Relaxed structures from a DFT study of these cases:
- MoCl5 adsorbed on a full inhibitor layer of pyridine (bound by pyridine → C5H4N* + ½ H2; 4.7 per nm²) on bare Cu(111)
- the reaction MoCl5 → MoCl4* + Cl* at a full inhibitor layer of pyridine (bound by pyridine → C5H4N* + ½ H2; 4.7 per nm²) on bare Cu(111)
- MoCl5 adsorbed on a full inhibitor layer of pyridine (bound by pyridine → C5H4N* + ½ H2; 4.7 per nm²), less one molecule per cell, on bare Cu(111)

They can include metastable forms and reference structures, such as a clean host or a free molecule. Learned potentials proposed many of the starting structures, and made any amorphous part.

A slab (C30Cl5Cu108H24MoN6, net moment 2.9 μB), relaxed in r2SCAN+rVV10 with the first 54 atoms held:
174
Lattice="13.0813 0 0 -6.5407 11.3288 0 0 0 25" pbc="T T F"
Cu 2.907 0 6
Cu 7.267 0 6
Cu 11.628 0 6
Cu 0.727 1.259 6
Cu 5.087 1.259 6
Cu 9.448 1.259 6
Cu -1.454 2.518 6
Cu 2.907 2.518 6
Cu 7.267 2.518 6
Cu 0.727 3.776 6
Cu 5.087 3.776 6
Cu 9.448 3.776 6
Cu -1.454 5.035 6
Cu 2.907 5.035 6
Cu 7.267 5.035 6
Cu -3.634 6.294 6
Cu 0.727 6.294 6
Cu 5.087 6.294 6
Cu -1.454 7.553 6
Cu 2.907 7.553 6
Cu 7.267 7.553 6
Cu -3.634 8.811 6
Cu 0.727 8.811 6
Cu 5.087 8.811 6
Cu -5.814 10.07 6
Cu -1.453 10.07 6
Cu 2.907 10.07 6
Cu 1.454 0 8.056
Cu 5.814 0 8.056
Cu 10.174 0 8.056
Cu -0.727 1.259 8.056
Cu 3.634 1.259 8.056
Cu 7.994 1.259 8.056
Cu 1.454 2.518 8.056
Cu 5.814 2.518 8.056
Cu 10.174 2.518 8.056
Cu -0.727 3.776 8.056
Cu 3.634 3.776 8.056
Cu 7.994 3.776 8.056
Cu -2.907 5.035 8.056
Cu 1.454 5.035 8.056
Cu 5.814 5.035 8.056
Cu -0.727 6.294 8.056
Cu 3.634 6.294 8.056
Cu 7.994 6.294 8.056
Cu -2.907 7.553 8.056
Cu 1.454 7.553 8.056
Cu 5.814 7.553 8.056
Cu -5.087 8.811 8.056
Cu -0.727 8.811 8.056
Cu 3.634 8.811 8.056
Cu -2.907 10.07 8.056
Cu 1.454 10.07 8.056
Cu 5.814 10.07 8.056
Cu 2.172 1.249 10.047
Cu 6.547 1.24 10.042
Cu 0 0.011 10.093
Cu 8.717 0.001 10.134
Cu 10.905 1.248 10.135
Cu 4.362 2.486 10.128
Cu 8.745 2.499 10.101
Cu 2.186 3.766 10.14
Cu 6.526 3.775 10.122
Cu 10.897 3.772 10.06
Cu 0.004 5.007 10.101
Cu 4.358 5 10.094
Cu 8.713 5.013 10.137
Cu -2.211 6.306 10.119
Cu 2.171 6.275 10.074
Cu 8.695 7.528 10.05
Cu -0.018 7.557 10.115
Cu 4.37 7.552 10.112
Cu -2.179 8.792 10.126
Cu 2.165 8.801 10.084
Cu 6.53 8.792 10.137
Cu -0.014 10.048 10.133
Cu -4.401 10.051 10.081
Cu 4.373 10.057 10.117
Cu -2.169 11.308 10.085
Cu -0.009 2.511 10.159
Cu 6.515 6.268 10.153
Cu 7.299 2.476 12.034
Cu -3.639 11.274 12.035
Cu 5.158 1.209 12.135
Cu 2.936 2.397 12.128
Cu -1.477 5.078 12.061
Cu 0.712 6.314 12.09
Cu 2.872 7.552 12.076
Cu -3.697 8.811 12.059
Cu 2.919 10.034 12.093
Cu 0.7 11.326 12.146
Cu 11.687 0.039 12.151
Cu 9.426 1.149 12.208
Cu 0.792 1.263 12.178
Cu -1.464 2.605 12.174
Cu 5.083 3.65 12.189
Cu 9.502 3.779 12.172
Cu 0.696 3.88 12.212
Cu 7.247 4.907 12.2
Cu 2.888 5.098 12.153
Cu 5.022 6.253 12.176
Cu -3.659 6.351 12.161
Cu -1.457 7.527 12.238
Cu 7.283 7.537 12.163
Cu 5.077 8.718 12.208
Cu 0.741 8.803 12.18
Cu -1.551 9.963 12.19
Cu -5.817 10.108 12.164
C 6.075 0.354 13.788
C 1.825 2.082 13.803
C 10.363 2.954 13.842
C 4.081 5.455 13.819
C 8.108 6.783 13.829
C 5.717 10.679 13.892
N 1.168 3.262 14.026
N 4.578 4.194 14.025
N 7.685 5.497 14.043
N 5.553 9.332 14.042
N -1.303 10.642 14.03
N 9.81 1.719 14.062
Cl 1.628 9.113 14.429
Cl -1.195 7.186 14.56
H 2.796 0.417 14.749
H 7.291 1.874 14.689
H -1.903 4.699 14.81
H 3.287 7.196 14.803
H -4.238 8.559 14.774
C 6.627 1.042 14.888
H -0.492 1.194 14.942
C 2.285 1.36 14.913
C 3.731 6.218 14.939
C 8.518 7.536 14.935
C 12.48 0.121 15.039
C 10.755 3.71 14.956
C 5.652 8.749 15.239
C 9.669 1.219 15.29
H 5.027 2.666 15.319
C 0.96 3.729 15.258
C 4.698 3.693 15.253
H 7.379 3.926 15.335
H 0.46 4.686 15.343
C 7.692 4.961 15.262
H 5.567 7.672 15.257
C -1.65 10.292 15.284
H 9.256 0.217 15.37
H -2.409 9.526 15.387
C 6.334 0.662 16.178
C 2.068 1.832 16.201
C 10.58 3.213 16.243
C 3.96 5.739 16.224
C 8.5 6.995 16.214
Mo 0.054 8.542 16.329
C 5.984 10.857 16.293
C 10.029 1.949 16.417
C 1.396 3.035 16.379
C 4.436 4.448 16.385
C 8.083 5.682 16.38
C 5.853 9.48 16.398
C -1.117 10.948 16.395
H 6.784 1.165 17.027
Cl 1.026 6.535 17.014
H 2.425 1.267 17.055
H 10.873 3.815 17.097
H 3.727 6.361 17.078
H -4.242 7.58 17.059
H 12.667 0.138 17.179
H 9.889 1.51 17.397
H 1.22 3.457 17.361
H 4.588 4.017 17.367
H 8.077 5.212 17.356
H 5.899 8.973 17.353
H -1.45 10.685 17.389
Cl 1.488 9.777 17.778
Cl -1.732 8.183 17.879

A slab (C30Cl5Cu108H24MoN6, net moment 2.9 μB), relaxed in r2SCAN+rVV10 with the first 54 atoms held:
174
Lattice="13.0813 0 0 -6.5407 11.3288 0 0 0 25" pbc="T T F"
Cu 2.907 0 6
Cu 7.267 0 6
Cu 11.628 0 6
Cu 0.727 1.259 6
Cu 5.087 1.259 6
Cu 9.448 1.259 6
Cu -1.454 2.518 6
Cu 2.907 2.518 6
Cu 7.267 2.518 6
Cu 0.727 3.776 6
Cu 5.087 3.776 6
Cu 9.448 3.776 6
Cu -1.454 5.035 6
Cu 2.907 5.035 6
Cu 7.267 5.035 6
Cu -3.634 6.294 6
Cu 0.727 6.294 6
Cu 5.087 6.294 6
Cu -1.454 7.553 6
Cu 2.907 7.553 6
Cu 7.267 7.553 6
Cu -3.634 8.811 6
Cu 0.727 8.811 6
Cu 5.087 8.811 6
Cu -5.814 10.07 6
Cu -1.453 10.07 6
Cu 2.907 10.07 6
Cu 1.454 0 8.056
Cu 5.814 0 8.056
Cu 10.174 0 8.056
Cu -0.727 1.259 8.056
Cu 3.634 1.259 8.056
Cu 7.994 1.259 8.056
Cu 1.454 2.518 8.056
Cu 5.814 2.518 8.056
Cu 10.174 2.518 8.056
Cu -0.727 3.776 8.056
Cu 3.634 3.776 8.056
Cu 7.994 3.776 8.056
Cu -2.907 5.035 8.056
Cu 1.454 5.035 8.056
Cu 5.814 5.035 8.056
Cu -0.727 6.294 8.056
Cu 3.634 6.294 8.056
Cu 7.994 6.294 8.056
Cu -2.907 7.553 8.056
Cu 1.454 7.553 8.056
Cu 5.814 7.553 8.056
Cu -5.087 8.811 8.056
Cu -0.727 8.811 8.056
Cu 3.634 8.811 8.056
Cu -2.907 10.07 8.056
Cu 1.454 10.07 8.056
Cu 5.814 10.07 8.056
Cu 2.172 1.249 10.048
Cu 6.547 1.24 10.042
Cu 0 0.011 10.094
Cu 8.716 0.001 10.132
Cu 10.905 1.248 10.135
Cu 4.362 2.486 10.129
Cu 8.745 2.5 10.101
Cu 2.185 3.765 10.141
Cu 6.525 3.774 10.122
Cu 10.897 3.772 10.062
Cu 0.004 5.007 10.102
Cu 4.358 5 10.095
Cu 8.713 5.013 10.138
Cu -2.212 6.306 10.12
Cu 2.171 6.275 10.074
Cu 8.696 7.528 10.051
Cu -0.019 7.557 10.117
Cu 4.37 7.552 10.112
Cu -2.179 8.792 10.127
Cu 2.165 8.801 10.084
Cu 6.531 8.791 10.138
Cu -0.014 10.047 10.135
Cu -4.402 10.051 10.082
Cu 4.374 10.056 10.114
Cu -2.169 11.308 10.085
Cu -0.009 2.511 10.159
Cu 6.514 6.269 10.153
Cu 7.299 2.476 12.034
Cu -3.64 11.274 12.036
Cu 5.158 1.209 12.135
Cu 2.935 2.396 12.13
Cu -1.477 5.078 12.062
Cu 0.711 6.314 12.091
Cu 2.871 7.552 12.077
Cu -3.698 8.813 12.059
Cu 2.921 10.034 12.087
Cu 0.702 11.327 12.148
Cu 11.686 0.037 12.152
Cu 9.427 1.148 12.205
Cu 0.791 1.263 12.177
Cu -1.464 2.606 12.177
Cu 5.081 3.649 12.191
Cu 9.501 3.779 12.174
Cu 0.696 3.88 12.215
Cu 7.243 4.906 12.2
Cu 2.887 5.098 12.153
Cu 5.021 6.252 12.177
Cu -3.661 6.352 12.164
Cu -1.457 7.528 12.238
Cu 7.285 7.536 12.166
Cu 5.077 8.715 12.207
Cu 0.743 8.803 12.185
Cu -1.551 9.964 12.192
Cu -5.818 10.11 12.169
C 6.082 0.36 13.789
C 1.827 2.079 13.805
C 10.357 2.953 13.846
C 4.084 5.46 13.821
C 8.116 6.773 13.831
C 5.724 10.67 13.89
N 1.164 3.256 14.029
N 4.569 4.195 14.025
N 7.675 5.494 14.045
N 5.561 9.322 14.04
N -1.298 10.649 14.03
N 9.812 1.714 14.06
Cl 1.611 9.103 14.439
Cl -1.204 7.179 14.559
H 7.294 1.882 14.691
H 2.799 0.414 14.751
H -1.927 4.702 14.824
H 3.292 7.202 14.805
H -4.214 8.542 14.778
C 6.63 1.05 14.889
H -0.493 1.186 14.941
C 2.283 1.354 14.915
C 3.728 6.22 14.941
C 8.527 7.524 14.939
C 12.481 0.113 15.038
C 10.74 3.709 14.964
C 5.661 8.739 15.237
C 9.671 1.208 15.286
H 4.994 2.656 15.315
C 0.945 3.716 15.262
C 4.673 3.686 15.251
H 7.331 3.931 15.338
H 0.439 4.67 15.348
C 7.661 4.961 15.265
H 5.578 7.661 15.254
C -1.65 10.303 15.282
H 9.264 0.204 15.36
H -2.408 9.535 15.384
C 6.333 0.673 16.179
C 2.058 1.82 16.203
C 10.562 3.205 16.249
C 3.94 5.733 16.226
C 8.49 6.987 16.218
Mo 0.044 8.533 16.331
C 5.984 10.848 16.292
C 10.022 1.936 16.416
C 1.377 3.017 16.383
C 4.404 4.436 16.385
C 8.053 5.68 16.385
C 5.857 9.47 16.396
C -1.121 10.96 16.394
H 6.781 1.176 17.028
Cl 1.003 6.519 17.018
H 2.413 1.253 17.058
H 10.848 3.807 17.106
H 3.702 6.351 17.081
H -4.251 7.569 17.065
H 12.662 0.129 17.178
H 9.882 1.493 17.395
H 1.192 3.434 17.365
H 4.54 3.998 17.366
H 8.028 5.214 17.362
H 5.904 8.964 17.351
H -1.457 10.698 17.387
Cl 1.482 9.759 17.785
Cl -1.748 8.193 17.873
